Relaxed structures: Pnma CuSbS2(001) on Pm-3m BaSnO3(100)

3 cells of CuSbS2(001) on 4 of BaSnO3(100), with [100] along [011]; the film is strained by +3.1% and −3.5% in the plane and −0.5% along its normal. The learned potential PET-MAD placed the film on the substrate, for up to three pairs of terminations. DFT then relaxed up to 6 Å on each side of the interface, with the rest of the substrate held and the rest of the film rigid, and the same atoms of each slab alone.

The interface (20 Ba, 24 Cu, 60 O, 48 S, 24 Sb and 20 Sn atoms), relaxed in r2SCAN+rVV10:
196
Lattice="4.1233 4.1233 0 -8.2465 8.2465 0 0 0 61.44" pbc="T T F"
O 2.059 2.06 6.877
O -2.065 6.183 6.877
O 2.059 6.183 6.877
O -2.065 10.307 6.877
Ba -4.122 4.122 7.001
Ba 0.001 4.122 7.001
Ba -8.245 8.245 7.001
Ba -4.122 8.245 7.001
O 0 2.06 8.937
Sn 2.06 2.059 8.916
O -2.061 4.122 8.938
O 2.062 4.122 8.938
O -4.123 6.183 8.937
Sn -2.063 6.183 8.916
O 0 6.183 8.937
Sn 2.061 6.183 8.916
O -6.184 8.245 8.938
O -2.061 8.245 8.938
O -4.123 10.306 8.937
Sn -2.063 10.306 8.916
O -2.063 2.062 10.987
O 2.061 2.062 10.987
Ba -0.003 4.12 11.016
Ba 4.121 4.12 11.016
O -6.186 6.185 10.987
O -2.063 6.185 10.987
Ba -4.126 8.244 11.016
Ba -0.002 8.244 11.016
Sn -2.062 2.062 13.05
O 0 2.062 13.05
Sn 2.062 2.062 13.05
O -2.062 4.123 13.05
O 2.062 4.123 13.05
Sn -6.185 6.185 13.05
O -4.123 6.185 13.05
Sn -2.062 6.185 13.05
O 0 6.185 13.05
O -6.185 8.246 13.05
O -2.062 8.246 13.05
O -4.123 10.308 13.05
Ba 0 0 15.112
O -2.062 2.062 15.112
O 2.062 2.062 15.112
Ba -4.123 4.123 15.112
Ba 0 4.123 15.112
O -6.185 6.185 15.112
O -2.062 6.185 15.112
Ba -4.123 8.246 15.112
Sn -2.062 2.062 17.173
O 0 2.062 17.173
Sn 2.062 2.062 17.173
O -2.062 4.123 17.173
O 2.062 4.123 17.173
Sn -6.185 6.185 17.173
O -4.123 6.185 17.173
Sn -2.062 6.185 17.173
O 0 6.185 17.173
O -6.185 8.246 17.173
O -2.062 8.246 17.173
O -4.123 10.308 17.173
Ba 0 0 19.235
O -2.062 2.062 19.235
O 2.062 2.062 19.235
Ba -4.123 4.123 19.235
Ba 0 4.123 19.235
O -6.185 6.185 19.235
O -2.062 6.185 19.235
Ba -4.123 8.246 19.235
Sn -2.055 2.068 21.316
O -0.007 2.07 21.286
Sn 2.055 2.064 21.293
O -2.053 4.116 21.285
O 2.051 4.136 21.341
Sn -6.18 6.19 21.273
O -4.111 6.179 21.258
Sn -2.059 6.179 21.293
O 0.013 6.176 21.341
O -2.042 8.235 21.304
O -6.189 8.259 21.258
O -4.135 10.328 21.303
O -6.154 6.216 23.278
Ba -4.121 8.249 23.323
O 1.954 2.062 23.364
Ba -4.128 4.138 23.361
Ba 0.002 4.125 23.354
O -2.06 6.076 23.365
Ba -8.231 8.242 23.361
O -1.976 2.148 23.468
O -4.133 6.188 25.249
O -6.184 8.236 25.249
O -2.063 8.31 25.202
O -4.06 10.305 25.202
Sn -6.166 6.204 25.32
O 2.068 4.083 25.355
O -0.04 6.189 25.357
Sn -2.094 6.308 25.392
Sn -6.062 10.276 25.392
Sn 1.966 6.089 25.533
O 0.034 2.271 25.77
O -1.854 4.157 25.773
Sb -0.304 3.819 27.167
S -1.941 2.179 28.135
Sb -2.978 6.454 28.189
Sb -5.913 9.39 28.189
S -4.743 4.893 28.388
S -7.472 7.623 28.387
Cu 3.029 4.482 29.268
Cu 0.362 7.149 29.27
Cu -2.381 9.986 29.42
S 1.432 2.907 29.516
S -1.214 5.552 29.515
S -3.954 8.414 29.518
S -0.614 0.77 31.541
S -3.33 3.486 31.543
S -6.069 6.275 31.603
Cu -4.478 7.892 31.649
Cu 0.99 2.36 31.66
Cu -1.764 5.113 31.661
S 0.094 4.217 32.704
S -2.655 6.966 32.704
S -5.404 9.715 32.704
Sb 1.803 5.88 33.194
Sb -0.946 8.629 33.194
Sb -3.695 11.378 33.194
Sb 0.812 2.283 35.012
Sb -1.937 5.032 35.012
Sb -4.685 7.78 35.012
S 2.531 3.936 35.501
S -0.218 6.685 35.501
S -2.967 9.434 35.501
S -0.917 3.267 36.634
Cu 1.626 5.778 36.554
S -3.666 6.016 36.634
Cu -1.123 8.527 36.554
S -6.415 8.765 36.634
Cu -3.872 11.276 36.554
S 1.146 5.326 38.743
S -1.603 8.075 38.743
S -4.351 10.824 38.743
Cu -0.438 3.717 38.823
Cu -3.187 6.466 38.823
Cu -5.936 9.215 38.823
S 0.466 1.876 39.877
S -2.282 4.625 39.877
S -5.031 7.373 39.877
Sb 2.876 4.34 40.367
Sb 0.127 7.089 40.367
Sb -2.622 9.838 40.367
Sb -0.253 3.808 42.184
Sb -3.002 6.556 42.184
Sb -5.751 9.305 42.184
S -1.971 2.154 42.678
S -4.719 4.903 42.678
S -7.468 7.652 42.678
Cu 3.054 4.434 43.73
Cu 0.305 7.183 43.73
Cu -2.444 9.931 43.73
S 1.473 2.823 43.807
S -1.276 5.572 43.807
S -4.025 8.321 43.807
S -0.591 0.767 45.918
S -3.34 3.515 45.918
S -6.089 6.264 45.918
Cu 0.995 2.371 45.999
Cu -1.754 5.12 45.999
Cu -4.503 7.869 45.999
S 0.094 4.217 47.051
S -2.655 6.966 47.051
S -5.404 9.715 47.051
Sb 1.803 5.88 47.541
Sb -0.946 8.629 47.541
Sb -3.695 11.378 47.541
Sb 0.812 2.283 49.359
Sb -1.937 5.032 49.359
Sb -4.685 7.78 49.359
S 2.531 3.936 49.848
S -0.218 6.685 49.848
S -2.967 9.434 49.848
Cu 1.626 5.778 50.867
Cu -1.123 8.527 50.867
Cu -3.872 11.275 50.867
S -0.919 3.275 50.964
S -3.668 6.024 50.964
S -6.417 8.773 50.964
S 1.136 5.297 53.039
S -1.613 8.046 53.039
S -4.362 10.794 53.039
Cu -0.458 3.71 53.164
Cu -3.207 6.458 53.164
Cu -5.956 9.207 53.164
S 0.481 1.902 54.188
S -2.268 4.651 54.188
S -5.017 7.4 54.188
Sb 2.967 4.377 54.586
Sb 0.218 7.126 54.586
Sb -2.531 9.875 54.586

The strained slab of Pnma CuSbS2(001) alone (24 Cu, 48 S and 24 Sb atoms), relaxed in r2SCAN+rVV10:
96
Lattice="4.1233 4.1233 0 -8.2465 8.2465 0 0 0 40.32" pbc="T T F"
Sb -0.318 3.803 6.827
Sb -3.067 6.552 6.827
Sb -5.816 9.301 6.827
S -1.955 2.164 7.263
S -4.704 4.913 7.263
S -7.453 7.662 7.263
Cu 3.115 4.487 8.27
Cu 0.366 7.236 8.269
Cu -2.383 9.985 8.27
S 1.525 2.897 8.357
S -1.224 5.646 8.357
S -3.973 8.395 8.357
S -0.561 0.785 10.462
Cu 1.029 2.399 10.522
S -3.309 3.534 10.462
Cu -1.72 5.148 10.521
S -6.058 6.283 10.462
Cu -4.469 7.897 10.521
S 0.123 4.242 11.589
S -2.626 6.99 11.589
S -5.375 9.739 11.589
Sb 1.831 5.905 12.079
Sb -0.918 8.654 12.079
Sb -3.666 11.403 12.079
Sb 0.841 2.308 13.896
Sb -1.908 5.056 13.896
Sb -4.657 7.805 13.896
S 2.559 3.961 14.386
S -0.189 6.71 14.386
S -2.938 9.459 14.386
Cu 1.654 5.803 15.438
Cu -1.095 8.552 15.438
Cu -3.843 11.3 15.438
S -0.888 3.292 15.519
S -3.637 6.04 15.519
S -6.386 8.789 15.519
S 1.175 5.351 17.628
S -1.574 8.1 17.628
S -4.323 10.849 17.628
Cu -0.41 3.742 17.708
Cu -3.159 6.491 17.708
Cu -5.907 9.24 17.708
S 0.495 1.9 18.762
S -2.254 4.649 18.762
S -5.003 7.398 18.762
Sb 2.905 4.365 19.252
Sb 0.156 7.114 19.252
Sb -2.593 9.863 19.252
Sb -0.225 3.832 21.069
Sb -2.973 6.581 21.069
Sb -5.722 9.33 21.069
S -1.942 2.179 21.563
S -4.691 4.928 21.563
S -7.439 7.677 21.563
Cu 3.082 4.458 22.614
Cu 0.334 7.207 22.614
Cu -2.415 9.956 22.614
S 1.502 2.848 22.692
S -1.247 5.596 22.692
S -3.996 8.345 22.692
S -0.562 0.791 24.803
S -3.311 3.54 24.803
S -6.06 6.289 24.803
Cu 1.024 2.396 24.883
Cu -1.725 5.145 24.883
Cu -4.474 7.894 24.883
S 0.123 4.242 25.936
S -2.626 6.99 25.936
S -5.375 9.739 25.936
Sb 1.831 5.905 26.426
Sb -0.918 8.654 26.426
Sb -3.666 11.403 26.426
Sb 0.841 2.308 28.243
Sb -1.908 5.056 28.243
Sb -4.657 7.805 28.243
S 2.559 3.961 28.733
S -0.189 6.71 28.733
S -2.938 9.459 28.733
S -0.89 3.3 29.849
Cu 1.654 5.802 29.751
S -3.639 6.048 29.849
Cu -1.095 8.551 29.751
S -6.388 8.797 29.849
Cu -3.843 11.3 29.751
S 1.164 5.321 31.924
S -1.585 8.07 31.924
S -4.333 10.819 31.924
Cu -0.429 3.734 32.049
Cu -3.178 6.483 32.049
Cu -5.927 9.232 32.049
S 0.51 1.927 33.073
S -2.239 4.676 33.073
S -4.988 7.424 33.073
Sb 2.995 4.402 33.471
Sb 0.247 7.151 33.471
Sb -2.502 9.9 33.471

The interface (20 Ba, 24 Cu, 60 O, 48 S, 24 Sb and 20 Sn atoms), relaxed in r2SCAN+rVV10:
196
Lattice="4.1233 4.1233 0 -8.2465 8.2465 0 0 0 61.44" pbc="T T F"
O 2.059 2.06 6.903
O -2.065 6.183 6.903
O 2.059 6.183 6.903
O -2.065 10.307 6.903
Ba -4.122 4.122 7.027
Ba 0.001 4.122 7.027
Ba -8.245 8.245 7.027
Ba -4.122 8.245 7.027
Sn 2.06 2.059 8.942
Sn -2.063 6.183 8.942
Sn 2.061 6.183 8.942
Sn -2.063 10.306 8.942
O 0 2.06 8.963
O -2.061 4.122 8.963
O 2.062 4.122 8.963
O -4.123 6.183 8.963
O 0 6.183 8.963
O -6.184 8.245 8.963
O -2.061 8.245 8.963
O -4.123 10.306 8.963
O -2.063 2.062 11.012
O 2.061 2.062 11.012
Ba -0.003 4.12 11.041
Ba 4.121 4.12 11.041
O -6.186 6.185 11.012
O -2.063 6.185 11.012
Ba -4.126 8.244 11.041
Ba -0.002 8.244 11.041
Sn -2.062 2.062 13.076
O 0 2.062 13.076
Sn 2.062 2.062 13.076
O -2.062 4.123 13.076
O 2.062 4.123 13.076
Sn -6.185 6.185 13.076
O -4.123 6.185 13.076
Sn -2.062 6.185 13.076
O 0 6.185 13.076
O -6.185 8.246 13.076
O -2.062 8.246 13.076
O -4.123 10.308 13.076
Ba 0 0 15.137
O -2.062 2.062 15.137
O 2.062 2.062 15.137
Ba -4.123 4.123 15.137
Ba 0 4.123 15.137
O -6.185 6.185 15.137
O -2.062 6.185 15.137
Ba -4.123 8.246 15.137
Sn -2.062 2.062 17.199
O 0 2.062 17.199
Sn 2.062 2.062 17.199
O -2.062 4.123 17.199
O 2.062 4.123 17.199
Sn -6.185 6.185 17.199
O -4.123 6.185 17.199
Sn -2.062 6.185 17.199
O 0 6.185 17.199
O -6.185 8.246 17.199
O -2.062 8.246 17.199
O -4.123 10.308 17.199
Ba 0 0 19.261
O -2.062 2.062 19.261
O 2.062 2.062 19.261
Ba -4.123 4.123 19.261
Ba 0 4.123 19.261
O -6.185 6.185 19.261
O -2.062 6.185 19.261
Ba -4.123 8.246 19.261
O -2.06 4.12 21.24
O -4.128 6.187 21.241
Sn -2.052 2.071 21.321
O 0.003 2.058 21.27
Sn 2.056 2.057 21.329
Sn -6.177 6.195 21.321
Sn -2.075 6.173 21.315
O -6.189 8.25 21.271
O 2.059 4.127 21.372
O -0.003 6.182 21.378
O -2.066 8.245 21.378
O -4.12 10.307 21.372
Ba -0.002 8.246 23.34
Ba 0.005 0.007 23.384
O 1.966 1.968 23.404
O -1.933 2.201 23.39
Ba 0.001 4.114 23.383
O -2.225 6.025 23.369
O -6.048 6.314 23.39
Ba -4.133 8.249 23.384
O -0.016 6.237 25.089
O -2.009 8.233 25.092
O 1.995 4.139 25.192
O -4.111 10.243 25.194
Sn -2.039 6.21 25.385
Sn 2.017 6.169 25.423
Sn -2.081 10.266 25.424
Sn 2.098 2.1 25.465
O -0.007 1.894 25.645
O -6.36 8.243 25.647
O -1.988 4.152 25.724
O -4.098 6.267 25.726
Cu 0.22 0.227 26.855
Cu -2.071 3.49 27.724
Cu -4.768 6.194 27.728
S 3.003 3.021 27.834
S 0.483 5.962 27.957
S -2.304 8.754 27.958
S -2.92 5.341 28.904
S -0.335 2.603 29.06
S -5.66 7.932 29.059
Sb 1.409 4.2 29.545
Sb -4.069 9.682 29.545
Sb -1.273 6.998 29.61
Sb 0.543 0.577 31.244
Sb -2.176 3.318 31.247
Sb -4.963 6.105 31.244
S 2.225 2.232 31.83
S -0.501 5.014 31.795
S -3.241 7.753 31.795
Cu 1.359 4.108 32.816
Cu -1.39 6.856 32.816
Cu -4.138 9.605 32.816
S -1.183 1.596 32.897
S -3.932 4.345 32.897
S -6.681 7.094 32.897
S 0.88 3.656 35.005
S -1.869 6.405 35.005
S -4.617 9.153 35.005
Cu -0.705 2.047 35.086
Cu -3.454 4.796 35.086
Cu -6.202 7.545 35.086
S 0.2 0.205 36.14
S -2.549 2.954 36.14
S -5.297 5.703 36.14
Sb 2.61 2.67 36.629
Sb -0.139 5.419 36.629
Sb -2.888 8.168 36.629
Sb -0.52 2.137 38.446
Sb -3.268 4.886 38.446
Sb -6.017 7.635 38.446
S 1.887 4.607 38.941
S -0.862 7.356 38.941
S -3.611 10.105 38.941
Cu 0.039 5.512 39.992
Cu -2.71 8.261 39.992
Cu -5.459 11.01 39.992
S -1.542 3.901 40.07
S -4.291 6.65 40.07
S -7.04 9.399 40.07
S 0.517 5.968 42.181
S -2.232 8.717 42.181
S -4.981 11.466 42.181
Cu -2.02 3.45 42.261
Cu -4.769 6.199 42.261
Cu -7.518 8.947 42.261
S -0.172 2.547 43.314
S -2.921 5.295 43.314
S -5.67 8.044 43.314
Sb 1.536 4.21 43.803
Sb -1.212 6.958 43.803
Sb -3.961 9.707 43.803
Sb 0.546 0.612 45.621
Sb -2.203 3.361 45.621
Sb -4.952 6.11 45.621
S 2.264 2.266 46.11
S -0.484 5.015 46.11
S -3.233 7.764 46.11
S -1.183 1.596 47.243
Cu 1.359 4.108 47.163
S -3.932 4.345 47.243
Cu -1.39 6.856 47.163
S -6.681 7.094 47.243
Cu -4.138 9.605 47.163
Cu -0.705 2.047 49.433
S 0.88 3.656 49.352
Cu -3.454 4.796 49.433
S -1.869 6.405 49.352
Cu -6.202 7.545 49.433
S -4.617 9.153 49.352
S 0.219 0.227 50.465
S -2.53 2.976 50.465
S -5.279 5.725 50.465
Sb 2.652 2.682 50.928
Sb -0.097 5.431 50.928
Sb -2.846 8.18 50.928
Sb -0.477 2.277 52.916
Sb -3.226 5.026 52.916
Sb -5.975 7.775 52.916
S 1.971 4.726 53.442
S -0.778 7.475 53.442
S -3.526 10.224 53.442
Cu 2.701 2.707 53.869
Cu -0.048 5.456 53.869
Cu -2.797 8.205 53.869
S 1.21 1.219 54.535
S -1.539 3.968 54.535
S -4.288 6.717 54.535

The strained slab of Pnma CuSbS2(001) alone (24 Cu, 48 S and 24 Sb atoms), relaxed in r2SCAN+rVV10:
96
Lattice="4.1233 4.1233 0 -8.2465 8.2465 0 0 0 40.32" pbc="T T F"
S 3.239 3.265 6.728
S 0.49 6.015 6.728
S -2.26 8.764 6.728
Cu 0.615 0.639 7.385
Cu -2.134 3.388 7.391
Cu -4.884 6.137 7.387
S -0.123 2.65 7.841
S -2.873 5.401 7.84
S -5.622 8.149 7.844
Sb 1.556 4.331 8.343
Sb -1.194 7.081 8.343
Sb -3.942 9.83 8.343
Sb 0.599 0.646 10.342
Sb -2.15 3.395 10.343
Sb -4.899 6.144 10.342
S 2.293 2.316 10.784
S -0.456 5.065 10.784
S -3.205 7.813 10.784
S -1.179 1.617 11.932
Cu 1.364 4.129 11.852
S -3.927 4.366 11.932
Cu -1.385 6.878 11.852
S -6.676 7.115 11.932
Cu -4.134 9.626 11.852
S 0.885 3.677 14.041
S -1.864 6.426 14.041
S -4.613 9.175 14.041
Cu -0.7 2.068 14.122
Cu -3.449 4.817 14.122
Cu -6.198 7.566 14.122
S 0.205 0.226 15.176
S -2.544 2.975 15.176
S -5.293 5.724 15.176
Sb 2.615 2.691 15.665
Sb -0.134 5.44 15.665
Sb -2.883 8.189 15.665
Sb -0.515 2.158 17.482
Sb -3.264 4.907 17.482
Sb -6.013 7.656 17.482
S 1.891 4.628 17.977
S -0.858 7.377 17.977
S -3.607 10.126 17.977
Cu 0.043 5.533 19.028
Cu -2.706 8.282 19.028
Cu -5.454 11.031 19.028
S -1.537 3.922 19.106
S -4.286 6.671 19.106
S -7.035 9.42 19.106
S 0.522 5.989 21.217
S -2.227 8.738 21.217
S -4.976 11.487 21.217
Cu -2.015 3.471 21.297
Cu -4.764 6.22 21.297
Cu -7.513 8.969 21.297
S -0.167 2.568 22.35
S -2.916 5.316 22.35
S -5.665 8.065 22.35
Sb 1.541 4.231 22.839
Sb -1.208 6.98 22.839
Sb -3.957 9.729 22.839
Sb 0.551 0.633 24.657
Sb -2.198 3.382 24.657
Sb -4.947 6.131 24.657
S 2.269 2.287 25.146
S -0.48 5.036 25.146
S -3.229 7.785 25.146
Cu 1.364 4.129 26.199
Cu -1.385 6.878 26.199
Cu -4.134 9.626 26.199
S -1.179 1.617 26.279
S -3.927 4.366 26.279
S -6.676 7.115 26.279
S 0.885 3.677 28.388
S -1.864 6.426 28.388
S -4.613 9.175 28.388
Cu -0.7 2.068 28.469
Cu -3.449 4.817 28.469
Cu -6.198 7.566 28.469
S 0.224 0.248 29.501
S -2.525 2.997 29.501
S -5.274 5.746 29.501
Sb 2.657 2.703 29.964
Sb -0.092 5.452 29.964
Sb -2.841 8.201 29.964
Sb -0.473 2.298 31.952
Sb -3.221 5.047 31.952
Sb -5.97 7.796 31.952
S 1.976 4.747 32.478
S -0.773 7.496 32.478
S -3.522 10.245 32.478
Cu 2.706 2.728 32.905
Cu -0.043 5.477 32.905
Cu -2.792 8.226 32.905
S 1.215 1.24 33.571
S -1.534 3.989 33.571
S -4.283 6.738 33.571

The interface (20 Ba, 24 Cu, 60 O, 48 S, 24 Sb and 20 Sn atoms), relaxed in r2SCAN+rVV10:
196
Lattice="4.1233 4.1233 0 -8.2465 8.2465 0 0 0 61.44" pbc="T T F"
O -0.001 2.059 6.781
Sn 2.06 2.06 6.799
O -2.059 4.122 6.781
O 2.064 4.122 6.781
O -4.124 6.182 6.781
Sn -2.063 6.184 6.799
O -0.001 6.182 6.781
Sn 2.06 6.184 6.799
O -6.182 8.245 6.781
O -2.059 8.245 6.781
O -4.124 10.306 6.781
Sn -2.063 10.307 6.799
O 2.062 2.061 8.826
Ba -0.002 4.12 8.772
O -2.062 6.184 8.826
O 2.062 6.184 8.826
Ba -4.125 8.243 8.772
Ba -0.002 8.243 8.772
O -2.062 10.307 8.826
Ba -4.125 12.366 8.772
O 0.001 2.061 10.882
O -2.059 4.122 10.882
O 2.064 4.122 10.882
O -4.122 6.184 10.882
Sn -2.061 6.183 10.887
O 0.001 6.184 10.882
Sn 2.062 6.183 10.887
O -6.183 8.245 10.882
O -2.059 8.245 10.882
Sn -6.184 10.306 10.887
O -4.123 10.308 10.882
Sn -2.061 10.306 10.887
Ba 0 0 12.942
O -2.062 2.062 12.942
O 2.062 2.062 12.942
Ba -4.123 4.123 12.942
Ba 0 4.123 12.942
O -6.185 6.185 12.942
O -2.062 6.185 12.942
Ba -4.123 8.246 12.942
Sn -2.062 2.062 15.004
O 0 2.062 15.004
Sn 2.062 2.062 15.004
O -2.062 4.123 15.004
O 2.062 4.123 15.004
Sn -6.185 6.185 15.004
O -4.123 6.185 15.004
Sn -2.062 6.185 15.004
O 0 6.185 15.004
O -6.185 8.246 15.004
O -2.062 8.246 15.004
O -4.123 10.308 15.004
Ba 0 0 17.065
O -2.062 2.062 17.065
O 2.062 2.062 17.065
Ba -4.123 4.123 17.065
Ba 0 4.123 17.065
O -6.185 6.185 17.065
O -2.062 6.185 17.065
Ba -4.123 8.246 17.065
Sn -2.062 2.062 19.127
O 0 2.062 19.127
Sn 2.062 2.062 19.127
O -2.062 4.123 19.127
O 2.062 4.123 19.127
Sn -6.185 6.185 19.127
O -4.123 6.185 19.127
Sn -2.062 6.185 19.127
O 0 6.185 19.127
O -6.185 8.246 19.127
O -2.062 8.246 19.127
O -4.123 10.308 19.127
Ba 0 0 21.177
O -2.071 2.093 21.191
O 2.056 2.056 21.175
Ba -4.122 4.126 21.156
Ba 0.001 4.123 21.173
O -6.156 6.177 21.191
O -2.075 6.172 21.179
Ba -4.124 8.249 21.174
O -0.004 2.067 23.224
Sn 2.058 2.059 23.245
O 2.056 4.122 23.203
O -0.018 6.188 23.222
O -6.183 8.244 23.224
O -2.058 8.231 23.222
O -4.125 10.303 23.206
Sn -2.061 2.064 23.259
O -2.05 4.154 23.292
Sn -6.185 6.187 23.26
O -4.094 6.199 23.29
Sn -2.054 6.194 23.252
Ba -0.011 8.237 25.128
Ba 0.076 4.084 25.22
Ba 4.103 4.107 25.224
Ba -4.167 8.323 25.221
O 2.067 2.07 25.27
O 2.021 6.156 25.265
O -2.087 10.271 25.267
O -1.982 6.27 25.406
Cu -1.98 6.271 27.314
S -0.764 2.003 27.989
S -6.278 7.52 27.989
S -3.495 4.787 28.11
S 2.756 2.794 28.693
Cu 0.673 3.545 28.822
Cu -4.736 8.957 28.82
S -0.241 5.577 28.865
S -2.705 8.042 28.862
Sb 0.237 0.275 29.578
Sb -2.558 2.945 29.575
Sb -5.341 5.726 29.573
Sb -2.068 6.227 31.314
Sb 0.639 3.465 31.517
Sb -4.831 8.935 31.516
S -0.399 7.875 31.926
S 2.347 5.117 31.963
S -3.155 10.62 31.963
Cu 0.06 0.079 32.983
Cu -2.688 2.828 32.983
Cu -5.437 5.577 32.983
S 1.641 1.692 33.064
S -1.108 4.44 33.064
S -3.857 7.189 33.064
S 3.704 3.751 35.173
S 0.956 6.5 35.173
S -1.793 9.249 35.173
Cu 2.12 2.142 35.253
Cu -0.629 4.891 35.253
Cu -3.378 7.64 35.253
S 0.276 3.049 36.307
S -2.473 5.798 36.307
S -5.222 8.547 36.307
Sb 2.685 5.514 36.796
Sb -0.064 8.263 36.796
Sb -2.812 11.012 36.796
Sb -0.444 4.981 38.614
Sb -3.193 7.73 38.614
Sb -5.942 10.479 38.614
S -2.161 3.328 39.108
S -4.91 6.077 39.108
S -7.659 8.826 39.108
Cu -1.26 1.484 40.159
S 1.282 3.997 40.237
Cu -4.009 4.233 40.159
S -1.466 6.745 40.237
Cu -6.758 6.982 40.159
S -4.215 9.494 40.237
S -0.782 1.94 42.348
S -3.531 4.689 42.348
S -6.28 7.438 42.348
Cu 0.804 3.545 42.428
Cu -1.945 6.294 42.428
Cu -4.693 9.043 42.428
S -0.096 5.391 43.481
S -2.845 8.139 43.481
S -5.594 10.888 43.481
Sb -2.511 2.93 43.971
Sb -5.26 5.679 43.971
Sb -8.009 8.428 43.971
Sb 0.622 3.456 45.788
Sb -2.127 6.205 45.788
Sb -4.876 8.954 45.788
S 2.34 5.11 46.278
S -0.409 7.859 46.278
S -3.158 10.608 46.278
Cu 0.06 0.079 47.33
Cu -2.688 2.828 47.33
Cu -5.437 5.577 47.33
S 1.641 1.692 47.411
S -1.108 4.44 47.411
S -3.857 7.189 47.411
S 3.704 3.751 49.52
S 0.956 6.5 49.52
S -1.793 9.249 49.52
Cu 2.12 2.142 49.6
Cu -0.629 4.891 49.6
Cu -3.378 7.64 49.6
S 0.294 3.071 50.632
S -2.455 5.82 50.632
S -5.203 8.569 50.632
Sb -1.396 1.403 51.095
Sb -4.145 4.152 51.095
Sb -6.894 6.9 51.095
Sb 2.347 2.372 53.083
Sb -0.402 5.121 53.083
Sb -3.151 7.87 53.083
S 0.672 0.698 53.609
S -2.077 3.447 53.609
S -4.825 6.196 53.609
Cu -1.347 1.428 54.036
Cu -4.096 4.177 54.036
Cu -6.845 6.926 54.036
S 1.285 4.063 54.702
S -1.463 6.812 54.702
S -4.212 9.561 54.702
